Relaxed crystal structures

Ca2Pd2Ge3 (Cmcm), relaxed in r2SCAN:
{"group": "Cmcm", "cell": {"a": 4.255, "b": 18.079, "c": 7.143}, "sites": [["Ca", "4c", 0, 0.0596, 0.25], ["Ca", "4c", 0, 0.8433, 0.25], ["Pd", "8f", 0, 0.3065, 0.5502], ["Ge", "4c", 0, 0.2269, 0.25], ["Ge", "8f", 0, 0.4393, 0.0742]]}

Ca2Hf3Ge4 (Pnma), relaxed in r2SCAN:
{"group": "Pnma", "cell": {"a": 7.39, "b": 13.904, "c": 7.398}, "sites": [["Ca", "8d", -0.0124, 0.0953, 0.1744], ["Hf", "8d", 0.6479, 0.1247, 0.8397], ["Hf", "4c", 0.3151, 0.25, -0.005], ["Ge", "4c", 0.1795, 0.25, 0.3605], ["Ge", "4c", 0.9473, 0.25, 0.8689], ["Ge", "8d", 0.3134, 0.0473, 0.9536]]}

Ca2Nb3Ge4 (Pnma), relaxed in r2SCAN:
{"group": "Pnma", "cell": {"a": 7.013, "b": 13.661, "c": 7.234}, "sites": [["Ca", "8d", 0.0032, 0.0939, 0.1717], ["Nb", "8d", 0.6656, 0.1286, 0.8268], ["Nb", "4c", 0.3454, 0.25, -0.0197], ["Ge", "4c", 0.206, 0.25, 0.3673], ["Ge", "4c", 0.9677, 0.25, 0.8814], ["Ge", "8d", 0.3378, 0.0427, 0.9616]]}

Ca2Sc3Ge4 (Pnma), relaxed in r2SCAN:
{"group": "Pnma", "cell": {"a": 7.171, "b": 14.337, "c": 7.595}, "sites": [["Ca", "8d", 0.0096, 0.094, 0.178], ["Sc", "8d", 0.6793, 0.1242, 0.8321], ["Sc", "4c", 0.3465, 0.25, 0.009], ["Ge", "4c", 0.2175, 0.25, 0.3744], ["Ge", "4c", 0.98, 0.25, 0.869], ["Ge", "8d", 0.3446, 0.043, 0.9616]]}

Hf3PdGe3 (C2/m), relaxed in r2SCAN:
{"group": "C2/m", "cell": {"a": 10.187, "b": 3.925, "c": 13.17, "beta": 109.52}, "sites": [["Hf", "4i", 0.0111, 0, 0.3716], ["Hf", "4i", 0.2413, 0, 0.2245], ["Hf", "4i", 0.8927, 0, 0.0778], ["Pd", "4i", 0.7297, 0, 0.3894], ["Ge", "4i", 0.3727, 0, 0.4575], ["Ge", "4i", 0.5129, 0, 0.228], ["Ge", "4i", 0.6235, 0, 0.0748]]}

CaHf4Ge4 (P21/c), relaxed in r2SCAN:
{"group": "P2_1/c", "cell": {"a": 13.724, "b": 7.228, "c": 7.157, "beta": 88.48}, "sites": [["Ca", "4e", 0.0962, 0.1719, 0.9955], ["Hf", "4e", 0.1313, 0.8307, 0.6552], ["Hf", "4e", 0.2576, 0.0016, 0.3223], ["Hf", "4e", 0.4054, 0.1756, 0.9835], ["Hf", "4e", 0.3819, 0.8327, 0.644], ["Ge", "4e", 0.046, 0.9595, 0.3304], ["Ge", "4e", 0.2579, 0.3566, 0.1845], ["Ge", "4e", 0.2575, 0.8791, 0.9498], ["Ge", "4e", 0.4596, 0.9668, 0.2969]]}

Hf4PdGe4 (Pnma), relaxed in r2SCAN:
{"group": "Pnma", "cell": {"a": 6.598, "b": 13.964, "c": 6.982}, "sites": [["Hf", "8d", 0.9948, 0.0892, 0.1805], ["Hf", "8d", 0.6539, 0.1287, 0.8266], ["Pd", "4c", 0.3278, 0.25, 0.0204], ["Ge", "4c", 0.1844, 0.25, 0.3486], ["Ge", "4c", 0.9663, 0.25, 0.9117], ["Ge", "8d", 0.3116, 0.03, 0.959]]}

Ca2Nb3Ge4 (P21/c), relaxed in r2SCAN:
{"group": "P2_1/c", "cell": {"a": 7.21, "b": 7.203, "c": 7.029, "beta": 108.97}, "sites": [["Ca", "4e", 0.1803, 0.1653, 0.0587], ["Nb", "4e", 0.2629, 0.8207, 0.751], ["Nb", "2d", 0.5, 0, 0.5], ["Ge", "4e", 0.0876, 0.9614, 0.3686], ["Ge", "4e", 0.488, 0.3684, 0.3647]]}

Ca2Ti3Ge4 (P21/c), relaxed in r2SCAN:
{"group": "P2_1/c", "cell": {"a": 7.199, "b": 7.216, "c": 6.987, "beta": 108.33}, "sites": [["Ca", "4e", 0.1854, 0.1675, 0.0597], ["Ti", "4e", 0.2591, 0.8273, 0.7534], ["Ti", "2d", 0.5, 0, 0.5], ["Ge", "4e", 0.0892, 0.9561, 0.3725], ["Ge", "4e", 0.498, 0.3674, 0.3616]]}

Ca2Ti3Ge4 (P21/c), relaxed in PBEsol:
{"group": "P2_1/c", "cell": {"a": 7.154, "b": 7.096, "c": 6.95, "beta": 108.84}, "sites": [["Ca", "4e", 0.1846, 0.1648, 0.0592], ["Ti", "4e", 0.2595, 0.8277, 0.7516], ["Ti", "2d", 0.5, 0, 0.5], ["Ge", "4e", 0.0922, 0.9558, 0.3717], ["Ge", "4e", 0.4948, 0.3664, 0.3605]]}

Ca2IrGe3 (P6/mmm), relaxed in PBEsol:
{"group": "P6/mmm", "cell": {"a": 8.413, "c": 4.201}, "sites": [["Ca", "1a", 0, 0, 0], ["Ca", "3f", 0.5, 0, 0], ["Ir", "2d", "1/3", "2/3", 0.5], ["Ge", "6m", 0.1702, 0.3404, 0.5]]}

Ca2Ir3Ge5 (Ibam), relaxed in r2SCAN:
{"group": "Ibam", "cell": {"a": 10.08, "b": 12.169, "c": 5.898}, "sites": [["Ca", "8j", 0.2712, 0.3633, 0], ["Ir", "8j", 0.1037, 0.1426, 0], ["Ir", "4b", 0.5, 0, 0.25], ["Ge", "8j", 0.3339, 0.0958, 0], ["Ge", "8g", 0, 0.2824, 0.25], ["Ge", "4a", 0, 0, 0.25]]}

Ca2Ir3Ge5 (C2/c), relaxed in r2SCAN:
{"group": "C2/c", "cell": {"a": 11.906, "b": 12.252, "c": 5.904, "beta": 122.93}, "sites": [["Ca", "8f", 0.2692, 0.3619, 0.2767], ["Ir", "8f", 0.0982, 0.1422, 0.072], ["Ir", "4e", 0, 0.5053, 0.25], ["Ge", "8f", 0.3311, 0.0949, 0.336], ["Ge", "4e", 0, 0.2742, 0.25], ["Ge", "4e", 0, 0.7091, 0.25], ["Ge", "4e", 0, 0.0111, 0.25]]}

Ca2Zr3Ge4 (P21/c), relaxed in PBEsol:
{"group": "P2_1/c", "cell": {"a": 7.413, "b": 7.415, "c": 7.217, "beta": 108.38}, "sites": [["Ca", "4e", 0.1878, 0.1691, 0.0658], ["Zr", "4e", 0.2536, 0.8241, 0.7525], ["Zr", "2d", 0.5, 0, 0.5], ["Ge", "4e", 0.0865, 0.9637, 0.3691], ["Ge", "4e", 0.4925, 0.3689, 0.3637]]}

Ca2Zr3Ge4 (Pnma), relaxed in r2SCAN:
{"group": "Pnma", "cell": {"a": 7.309, "b": 14.242, "c": 7.463}, "sites": [["Ca", "8d", 0.0093, 0.0967, 0.1743], ["Zr", "8d", 0.6731, 0.1247, 0.8265], ["Zr", "4c", 0.3434, 0.25, -0.0046], ["Ge", "4c", 0.2099, 0.25, 0.3704], ["Ge", "4c", 0.9706, 0.25, 0.8701], ["Ge", "8d", 0.3418, 0.0428, 0.9635]]}

Ca2Zr3Ge4 (P41212), relaxed in r2SCAN:
{"group": "P4_12_12", "cell": {"a": 7.496, "c": 13.784}, "sites": [["Ca", "8b", 0.3429, 0.9952, 0.7824], ["Zr", "8b", 0.1521, 0.9963, 0.3737], ["Zr", "4a", 0.1733, 0.1733, 0], ["Ge", "8b", 0.2941, 0.0415, 0.1829], ["Ge", "8b", 0.3655, 0.3019, 0.318]]}

Ca2Nb3Ge4 (P41212), relaxed in r2SCAN:
{"group": "P4_12_12", "cell": {"a": 7.211, "c": 13.309}, "sites": [["Ca", "8b", 0.3356, 0.9944, 0.7796], ["Nb", "8b", 0.1521, 0.9872, 0.3763], ["Nb", "4a", 0.1707, 0.1707, 0], ["Ge", "8b", 0.2969, 0.0386, 0.1847], ["Ge", "8b", 0.3689, 0.302, 0.3176]]}

Ca2Zr3Ge4 (P41212), relaxed in PBEsol:
{"group": "P4_12_12", "cell": {"a": 7.419, "c": 13.66}, "sites": [["Ca", "8b", 0.3432, 0.9931, 0.7827], ["Zr", "8b", 0.1496, 0.997, 0.373], ["Zr", "4a", 0.1746, 0.1746, 0], ["Ge", "8b", 0.2945, 0.0443, 0.1828], ["Ge", "8b", 0.3631, 0.3012, 0.3165]]}
